Relaxed crystal structures

BaBiH (I4/mmm), relaxed in r2SCAN+rVV10:
{"group": "I4/mmm", "cell": {"a": 4.65, "c": 17.049}, "sites": [["Ba", "4e", 0, 0, 0.1653], ["Bi", "4c", 0, 0.5, 0], ["H", "4d", 0, 0.5, 0.25]]}

BaPdBi (P63/mmc), relaxed in r2SCAN+rVV10:
{"group": "P6_3/mmc", "cell": {"a": 4.7, "c": 9.784}, "sites": [["Ba", "2a", 0, 0, 0], ["Pd", "2c", "1/3", "2/3", 0.25], ["Bi", "2d", "1/3", "2/3", 0.75]]}

BaPtBi (P63/mmc), relaxed in r2SCAN+rVV10:
{"group": "P6_3/mmc", "cell": {"a": 4.698, "c": 9.689}, "sites": [["Ba", "2a", 0, 0, 0], ["Pt", "2c", "1/3", "2/3", 0.25], ["Bi", "2d", "1/3", "2/3", 0.75]]}

BaBiI (P4/nmm), relaxed in r2SCAN:
{"group": "P4/nmm", "origin": 2, "cell": {"a": 4.709, "c": 10.72}, "sites": [["Bi", "2a", 0.75, 0.25, 0], ["Ba", "2c", 0.25, 0.25, 0.2659], ["I", "2c", 0.25, 0.25, 0.6198]]}

BaBiBr (P4/nmm), relaxed in r2SCAN:
{"group": "P4/nmm", "origin": 2, "cell": {"a": 4.599, "c": 10.163}, "sites": [["Bi", "2a", 0.75, 0.25, 0], ["Ba", "2c", 0.25, 0.25, 0.2825], ["Br", "2c", 0.25, 0.25, 0.6184]]}

BaBiCl (I4/mmm), relaxed in r2SCAN+rVV10:
{"group": "I4/mmm", "cell": {"a": 4.496, "c": 19.532}, "sites": [["Bi", "4c", 0, 0.5, 0], ["Ba", "4e", 0, 0, 0.146], ["Cl", "4e", 0, 0, 0.3084]]}

BaBiI (I4/mmm), relaxed in r2SCAN+rVV10:
{"group": "I4/mmm", "cell": {"a": 4.677, "c": 21.114}, "sites": [["Bi", "4c", 0, 0.5, 0], ["Ba", "4e", 0, 0, 0.1334], ["I", "4e", 0, 0, 0.3094]]}

BaBiBr (I4/mmm), relaxed in r2SCAN+rVV10:
{"group": "I4/mmm", "cell": {"a": 4.565, "c": 20.102}, "sites": [["Bi", "4c", 0, 0.5, 0], ["Ba", "4e", 0, 0, 0.1413], ["Br", "4e", 0, 0, 0.3091]]}

BaPdBi (P-6m2), relaxed in r2SCAN+rVV10:
{"group": "P-6m2", "cell": {"a": 4.711, "c": 4.855}, "sites": [["Ba", "1a", 0, 0, 0], ["Pd", "1d", "1/3", "2/3", 0.5], ["Bi", "1f", "2/3", "1/3", 0.5]]}

BaPdBi (Pnma), relaxed in r2SCAN+rVV10:
{"group": "Pnma", "cell": {"a": 8.346, "b": 5.025, "c": 8.064}, "sites": [["Ba", "4c", 0.0181, 0.25, 0.6877], ["Pd", "4c", 0.8199, 0.25, 0.0839], ["Bi", "4c", 0.1782, 0.25, 0.0929]]}

BaPdBi (P213), relaxed in r2SCAN+rVV10:
{"group": "P2_13", "cell": {"a": 7.242}, "sites": [["Ba", "4a", 0.139, 0.139, 0.139], ["Pd", "4a", 0.4241, 0.4241, 0.4241], ["Bi", "4a", 0.8261, 0.8261, 0.8261]]}
